Relaxed structures: amorphous Fe84B10Ni6

A learned potential made each cell by melting and quenching, and DFT then relaxed it at 0 K.

A cell of the glass, with its volume free (10 B, 84 Fe and 6 Ni atoms), relaxed in r2SCAN:
100
Lattice="10.4161 0 0 0 10.4161 0 0 0 10.4161" pbc="T T T"
Fe 8.599 0.635 0.3
Fe 2.522 1.775 0.506
Ni 6.67 2.209 0.455
Fe 5.862 7.247 0.516
Fe 5.428 9.94 0.529
Fe 1.396 3.947 0.582
Fe 8.082 6.343 0.589
Fe 8.833 3.505 1.024
Fe 10.325 5.884 1.014
Fe 7.819 8.771 1.368
Fe 6.198 4.625 1.519
Fe 3.56 8.222 1.492
Fe 0.102 1.637 1.685
Fe 10.258 8.269 1.736
Ni 1.625 10.168 1.743
Fe 4.647 2.003 1.784
Fe 3.372 4.203 1.859
Fe 2.091 6.287 1.906
B 8.322 1.634 2.089
Fe 6.639 0.43 2.291
B 6.819 6.564 2.361
Fe 5.688 8.522 2.517
Fe 4.682 6.17 2.612
Fe 0.515 4.201 2.778
Fe 8.536 5.114 2.827
Fe 3.739 10.32 2.822
Fe 2.243 2.386 2.942
Ni 6.914 2.832 2.949
Fe 9.262 10.192 3.046
Fe 8.483 7.542 3.317
Fe 1.677 8.418 3.283
B 7.291 9.351 3.49
B 5.404 1.418 3.63
Fe 9.402 2.462 3.652
Fe 0.214 6.526 3.722
Fe 4.641 3.612 3.763
Fe 1.124 0.414 4.004
Fe 3.831 7.875 3.992
Fe 2.325 5.159 4.095
Fe 6.515 5.252 4.098
Fe 7.458 0.912 4.497
Fe 6.297 7.573 4.541
Fe 5.423 9.882 4.635
Fe 3.53 1.302 4.774
Fe 1.032 2.777 5.028
Fe 9.887 4.602 5.049
Fe 7.782 3.536 5.109
Fe 4.384 5.842 5.138
Fe 8.215 9.123 5.225
Fe 2.74 9.479 5.325
Fe 0.214 8.634 5.374
Fe 5.694 2.279 5.462
Fe 9.564 0.827 5.645
Fe 3.168 3.643 5.719
Fe 8.696 6.777 5.74
B 0.353 6.308 5.842
Ni 2.184 7.145 5.8
Fe 1.362 0.802 6.425
Ni 4.537 8.059 6.411
Fe 6.412 6.224 6.483
Fe 5.301 4.206 6.678
B 7.85 10.402 6.827
Fe 5.667 0.337 6.88
Fe 7.726 1.976 6.896
Fe 1.372 4.8 6.908
Fe 6.797 8.525 7.036
B 1.784 2.755 7.074
B 9.738 5.36 7.068
Fe 3.826 1.99 7.211
Fe 10.071 3.039 7.179
Fe 7.875 4.412 7.283
Fe 3.563 5.735 7.442
Fe 9.158 8.882 7.487
Fe 3.359 10.108 7.508
Fe 0.346 7.07 7.773
Fe 1.061 9.36 8.041
Fe 9.545 0.699 8.267
Fe 8.22 6.579 8.288
Fe 2.902 7.81 8.255
Fe 5.94 2.728 8.364
Fe 5.444 6.742 8.606
Fe 1.843 1.296 8.664
Fe 2.835 3.676 8.687
B 4.812 4.674 8.726
Fe 5.14 9.123 8.711
Fe 7.012 0.478 8.869
Fe 8.257 2.731 9.12
Fe 9.702 4.842 9.211
Fe 1.608 5.736 9.34
Fe 4.501 1.141 9.375
Fe 7.465 8.616 9.445
Fe 6.829 4.768 9.543
Fe 0.096 2.432 9.78
Ni 9.726 7.926 9.81
B 4.062 7.951 9.981
Fe 2.956 9.848 10.028
Fe 0.405 10.279 10.236
Fe 4.603 3.448 10.347
Fe 3.825 5.865 10.344
Fe 1.647 7.884 10.406

A cell of the glass, with its volume free (10 B, 84 Fe and 6 Ni atoms), relaxed in r2SCAN:
100
Lattice="10.4206 0 0 0 10.4206 0 0 0 10.4206" pbc="T T T"
Fe 5.396 1.779 0.004
Fe 9.509 6.871 0.187
Fe 3.408 2.806 0.37
Fe 1.689 6.199 0.355
Fe 6.957 6.84 0.519
Fe 2.093 8.579 0.57
Fe 3.636 0.164 0.737
B 9.018 0.783 0.848
Fe 0.774 1.716 0.864
Fe 5.472 9.037 0.947
Fe 7.492 2.448 1.009
Fe 1.515 3.942 1.019
Fe 8.003 4.781 1.034
Fe 7.952 9.055 1.303
Fe 10.318 9.6 1.254
B 1.707 0.057 1.405
Fe 3.884 5.153 1.581
Fe 9.519 2.822 2.047
Ni 6.106 0.743 2.122
Fe 10.162 5.19 2.058
Fe 5.069 3.057 2.222
Fe 0.62 7.417 2.191
Fe 3.247 7.411 2.209
B 2.956 3.56 2.419
Fe 2.91 1.504 2.515
Ni 6.25 5.114 2.532
Fe 8.326 6.946 2.601
Fe 8.463 0.621 2.744
Fe 5.616 7.369 2.716
Fe 1.896 5.37 3.142
Fe 2.227 9.492 3.104
Fe 4.708 9.734 3.214
Fe 0.416 0.754 3.301
Fe 1.109 3.021 3.38
Fe 8.355 4.502 3.613
Fe 9.771 8.912 3.565
Fe 7.079 2.34 3.683
Fe 7.163 9.169 3.705
B 9.374 2.205 4.02
B 3.787 8.125 4.092
Ni 4.797 1.651 4.184
Fe 4.099 5.979 4.249
Fe 10.028 6.428 4.332
Fe 1.79 7.533 4.353
Fe 3.313 3.574 4.516
Fe 7.085 6.363 4.714
Ni 2.344 1.347 4.797
Fe 5.786 4.295 4.799
Fe 10.342 4.135 5.01
Fe 8.751 0.311 5.103
Fe 5.57 8.201 5.266
Fe 0.899 9.693 5.312
Fe 3.567 9.841 5.369
Fe 6.234 0.341 5.517
Fe 8.279 3.066 5.596
Fe 8.652 8.131 5.62
Fe 0.094 1.769 5.751
Fe 1.695 5.49 5.769
B 5.33 6.16 6.011
Fe 3.347 7.394 6.085
Fe 8.917 5.596 6.441
Ni 4.073 1.648 6.491
Fe 6.154 2.702 6.475
Fe 0.513 7.5 6.573
Fe 1.885 3.228 6.693
Fe 3.826 4.819 6.742
Fe 1.932 0.849 7.073
Fe 6.894 7.144 7.137
Fe 7.58 9.575 7.246
Fe 8.419 1.431 7.417
B 7.814 3.9 7.379
Fe 4.957 9.429 7.381
Fe 10.114 9.907 7.351
Fe 2.278 9.078 7.529
Fe 6.038 4.878 7.592
Fe 9.775 3.508 7.706
B 0.194 1.572 7.85
Fe 4.68 6.975 7.924
Fe 6.047 1.01 8.089
Fe 9.004 7.557 8.137
Fe 0.336 5.617 8.367
Fe 2.421 6.812 8.365
Fe 4.586 3.073 8.466
Fe 3.545 0.882 8.819
Fe 8.097 5.42 8.926
Fe 1.552 2.778 9.074
Fe 7.32 3.007 9.133
B 6.177 6.307 9.133
Ni 0.648 8.165 9.154
Fe 6.495 8.493 9.206
Fe 1.26 0.147 9.437
Fe 3.17 4.806 9.362
Fe 3.743 8.838 9.39
Fe 9.077 9.559 9.511
Fe 9.512 1.687 9.583
B 5.211 10.229 9.604
Fe 7.225 0.373 10.098
Fe 9.92 4.073 10.132
Fe 5.701 4.473 10.354
Fe 4.44 6.841 10.413

A cell of the glass, with its volume free (10 B, 84 Fe and 6 Ni atoms), relaxed in r2SCAN:
100
Lattice="10.4166 0 0 0 10.4166 0 0 0 10.4166" pbc="T T T"
Fe 9.589 2.265 0.024
Fe 5.233 2.404 0.028
Fe 7.622 3.836 0.056
Fe 2.063 9.614 0.05
Fe 5.724 0.036 0.505
Fe 3.488 4.736 0.655
Fe 2.167 6.92 0.683
Fe 4.034 8.571 0.715
Fe 8.535 10.213 0.83
Fe 6.718 8.324 1.005
Fe 0.173 8.66 1.118
B 0.821 2.804 1.19
Fe 10.19 6.306 1.23
Fe 5.21 6.441 1.226
Fe 0.749 0.638 1.337
Fe 3.013 2.435 1.433
Fe 7.263 1.884 1.459
Fe 7.724 6.003 1.47
Fe 9.593 4.084 1.816
Fe 5.443 4.05 1.882
B 8.657 8.182 1.915
Fe 1.623 4.756 2.046
Fe 3.622 0.158 2.241
Fe 9.449 1.754 2.551
Fe 2.052 8.7 2.552
B 1.376 6.704 2.726
Fe 7.047 10.147 2.694
Fe 5.289 1.835 2.876
Fe 3.489 6.43 2.902
Fe 4.957 8.495 2.889
Fe 7.516 3.716 3.005
Fe 9.592 9.842 3.094
Fe 1.203 2.775 3.204
Ni 10.073 7.498 3.296
Fe 5.987 5.941 3.399
Fe 1.385 0.497 3.616
Fe 7.407 7.864 3.647
Fe 3.306 4.015 3.766
Fe 8.627 5.575 3.874
Fe 7.534 1.535 4.271
Fe 0.73 5.242 4.293
Ni 9.56 3.411 4.394
Fe 3.425 1.626 4.547
Fe 5.633 3.659 4.455
Fe 3.198 9.391 4.548
Fe 5.473 10.358 4.516
Fe 2.185 7.159 4.77
Ni 0.476 9.015 4.945
Fe 8.241 9.687 5.065
Fe 9.842 1.103 5.152
Fe 5.187 7.964 5.176
Fe 4.347 5.759 5.372
Ni 9.154 7.336 5.451
Fe 1.302 2.907 5.622
Fe 6.933 5.921 5.633
B 7.267 7.935 5.823
Fe 7.722 3.45 5.899
Fe 1.584 0.388 5.978
Fe 5.734 1.77 6.081
B 2.076 8.833 6.217
Fe 3.9 3.363 6.303
B 9.716 2.881 6.423
B 5.855 4.234 6.402
Fe 2.145 5.135 6.473
Fe 9.576 5.1 6.461
Fe 0.755 7.22 6.741
Fe 6.57 9.629 6.747
Fe 4.007 10.308 6.716
Fe 8.074 1.165 7.052
Fe 9.745 9.43 7.117
Fe 3.339 7.518 7.173
Fe 5.898 7.4 7.393
Fe 2.417 1.837 7.514
Fe 0.03 1.35 7.697
Fe 4.656 5.281 7.697
Fe 8.481 7.328 7.709
B 4.383 1.954 7.84
Fe 7.311 5.117 7.881
Ni 0.728 3.68 7.967
Fe 6.206 3.04 8.14
B 0.38 5.679 8.086
Fe 1.901 9.654 8.137
Fe 8.773 3.243 8.292
Fe 5.78 0.673 8.407
Fe 2.258 5.902 8.791
Fe 4.805 8.994 8.876
Fe 3.306 3.529 8.98
Fe 7.427 9.339 8.986
Fe 0.568 7.625 9.169
B 2.747 8.021 9.283
Fe 3.595 0.791 9.473
Fe 7.646 1.396 9.536
Fe 9.225 5.444 9.505
Fe 4.317 6.739 9.501
Fe 10.162 10.15 9.498
Fe 6.794 6.788 9.571
Ni 1.445 1.865 9.759
Fe 5.559 4.719 9.868
Fe 1.059 4.391 10.185
Fe 8.831 7.844 10.235

A cell of the glass, with its volume free (10 B, 84 Fe and 6 Ni atoms), relaxed in r2SCAN:
100
Lattice="10.4152 0 0 0 10.4152 0 0 0 10.4152" pbc="T T T"
B 0.586 9.113 0.101
Fe 1.934 4.849 0.216
Fe 8.971 9.891 0.173
Fe 4.745 0.512 0.299
Fe 0.784 0.945 0.253
Fe 6.746 2.307 0.292
B 6.191 9.432 0.262
Fe 2.73 9.505 0.389
Fe 1.42 7.234 0.499
B 5.506 5.873 0.604
B 4.594 2.523 0.845
Fe 5.149 7.86 0.814
Ni 10.045 5.433 1.11
Fe 8.359 3.895 1.233
Ni 7.411 6.135 1.233
Fe 9.5 7.816 1.242
Fe 7.026 0.388 1.437
Fe 9.327 1.626 1.595
Fe 0.914 3.029 1.644
Fe 3.697 5.775 1.686
Fe 5.765 4.122 1.841
Fe 2.986 0.991 1.921
Fe 7.199 8.469 2.062
Ni 3.031 7.926 2.209
Fe 0.565 9.776 2.175
Fe 3.316 3.472 2.255
B 8.749 10.094 2.288
Fe 4.839 9.659 2.512
Fe 1.375 5.248 2.566
Fe 5.331 1.715 2.665
Fe 5.561 6.601 2.993
Fe 7.548 2.344 3.062
Fe 9.121 6.118 3.201
Fe 1.189 1.394 3.448
Fe 9.734 3.609 3.437
Fe 1.024 7.515 3.411
Fe 9.167 8.598 3.527
Fe 7.129 4.705 3.742
B 5.985 8.582 3.784
Fe 2.715 9.632 3.879
Fe 3.137 5.925 4.025
Fe 7.169 10.332 3.959
Fe 9.373 0.788 4.087
Fe 3.589 1.551 4.411
Fe 2.166 3.518 4.432
Fe 4.736 4.09 4.407
Fe 7.354 7.379 4.679
Fe 4.352 7.824 4.838
Fe 0.723 5.374 4.872
Fe 0.571 9.495 4.88
Fe 5.07 10.151 5.026
Fe 5.834 2.148 5.263
Fe 0.124 2.575 5.443
Fe 9.805 7.201 5.36
Fe 8.141 2.651 5.478
Fe 8.688 5.029 5.537
Fe 8.611 9.233 5.746
B 6.594 4.08 5.755
Fe 1.936 7.425 5.832
Fe 5.825 6.048 5.929
Fe 1.732 0.853 6.068
Fe 3.234 5.184 6.294
Fe 7.244 0.564 6.489
Fe 3.328 2.586 6.584
Fe 3.247 9.449 6.563
Ni 9.689 0.74 6.734
Fe 1.116 4.127 6.862
Fe 6.094 8.698 6.877
Fe 0.189 8.544 7.092
Fe 4.953 0.73 7.248
Fe 8.007 7.202 7.289
Fe 5.141 4.017 7.357
Fe 4.017 7.309 7.351
Fe 10.019 5.862 7.486
Fe 9.342 3.301 7.554
Fe 7.486 4.814 7.562
Fe 6.966 2.47 7.994
Fe 0.953 2.05 8.115
Ni 8.515 9.5 8.114
B 3.96 5.459 8.325
Fe 1.852 6.155 8.309
Fe 2.717 3.811 8.528
Fe 2.842 0.608 8.613
Fe 2.135 8.51 8.64
Fe 0.389 10.208 8.706
Fe 5.852 6.467 8.787
Fe 4.69 9.1 9.007
Fe 6.743 0.221 9.08
Fe 4.775 2.257 9.05
Ni 8.979 1.456 9.173
Fe 9.983 7.773 9.225
B 8.307 3.418 9.425
Fe 8.606 5.689 9.547
B 0.299 5.791 9.64
Fe 0.014 3.577 9.776
Fe 6.559 4.433 9.779
Fe 7.432 8.036 9.774
Fe 3.597 6.859 9.87
Fe 4.323 4.357 10.2
Fe 2.656 2.354 10.395
